Relaxed structures: Ca6SnO8

In Ca6SnO8, one Sn atom in 4 was replaced by Fe, Ga or Bi. All runs used one cell of 60 atoms, in which the atoms and the lattice relaxed.

Fe substituting for Sn in Ca6SnO8 (Fm-3m), 1 in 4, spin-polarized, relaxed in r2SCAN (VASP):
{"group": "Pm-3m", "cell": {"a": 9.507}, "sites": [["Ca", "12i", 0, 0.2469, 0.2469], ["Ca", "12j", 0.2496, 0.2496, 0.5], ["Fe", "1a", 0, 0, 0], ["O", "6e", 0, 0, 0.2064], ["O", "6f", 0.221, 0.5, 0.5], ["O", "8g", 0.2494, 0.2494, 0.2494], ["O", "12h", 0, 0.2777, 0.5], ["Sn", "3c", 0, 0.5, 0.5]]}

Fe substituting for Sn in Ca6SnO8 (Fm-3m), 1 in 4, spin-polarized, relaxed in PBEsol (VASP):
{"group": "Pm-3m", "cell": {"a": 9.451}, "sites": [["Ca", "12i", 0, 0.2467, 0.2467], ["Ca", "12j", 0.2496, 0.2496, 0.5], ["Fe", "1a", 0, 0, 0], ["O", "6e", 0, 0, 0.2068], ["O", "6f", 0.2226, 0.5, 0.5], ["O", "8g", 0.2493, 0.2493, 0.2493], ["O", "12h", 0, 0.276, 0.5], ["Sn", "3c", 0, 0.5, 0.5]]}

Ga substituting for Sn in Ca6SnO8 (Fm-3m), 1 in 4, spin-polarized, relaxed in r2SCAN (VASP):
{"group": "Pm-3m", "cell": {"a": 9.526}, "sites": [["Ca", "12i", 0, 0.2481, 0.2481], ["Ca", "12j", 0.2498, 0.2498, 0.5], ["Ga", "1a", 0, 0, 0], ["O", "6e", 0, 0, 0.2151], ["O", "6f", 0.2208, 0.5, 0.5], ["O", "8g", 0.2498, 0.2498, 0.2498], ["O", "12h", 0, 0.2785, 0.5], ["Sn", "3c", 0, 0.5, 0.5]]}

Ga substituting for Sn in Ca6SnO8 (Fm-3m), 1 in 4, spin-polarized, relaxed in PBEsol (VASP):
{"group": "Pm-3m", "cell": {"a": 9.47}, "sites": [["Ca", "12i", 0, 0.2473, 0.2473], ["Ca", "12j", 0.2495, 0.2495, 0.5], ["Ga", "1a", 0, 0, 0], ["O", "6e", 0, 0, 0.2172], ["O", "6f", 0.2225, 0.5, 0.5], ["O", "8g", 0.2499, 0.2499, 0.2499], ["O", "12h", 0, 0.277, 0.5], ["Sn", "3c", 0, 0.5, 0.5]]}

Bi substituting for Sn in Ca6SnO8 (Fm-3m), 1 in 4, spin-polarized, relaxed in r2SCAN (VASP):
{"group": "Pm-3m", "cell": {"a": 9.576}, "sites": [["Bi", "1a", 0, 0, 0], ["Ca", "12i", 0, 0.252, 0.252], ["Ca", "12j", 0.2501, 0.2501, 0.5], ["O", "6e", 0, 0, 0.2354], ["O", "6f", 0.2206, 0.5, 0.5], ["O", "8g", 0.2501, 0.2501, 0.2501], ["O", "12h", 0, 0.2805, 0.5], ["Sn", "3c", 0, 0.5, 0.5]]}

Bi substituting for Sn in Ca6SnO8 (Fm-3m), 1 in 4, spin-polarized, relaxed in PBEsol (VASP):
{"group": "Pm-3m", "cell": {"a": 9.521}, "sites": [["Bi", "1a", 0, 0, 0], ["Ca", "12i", 0, 0.2519, 0.2519], ["Ca", "12j", 0.2501, 0.2501, 0.5], ["O", "6e", 0, 0, 0.2364], ["O", "6f", 0.2223, 0.5, 0.5], ["O", "8g", 0.2501, 0.2501, 0.2501], ["O", "12h", 0, 0.2788, 0.5], ["Sn", "3c", 0, 0.5, 0.5]]}
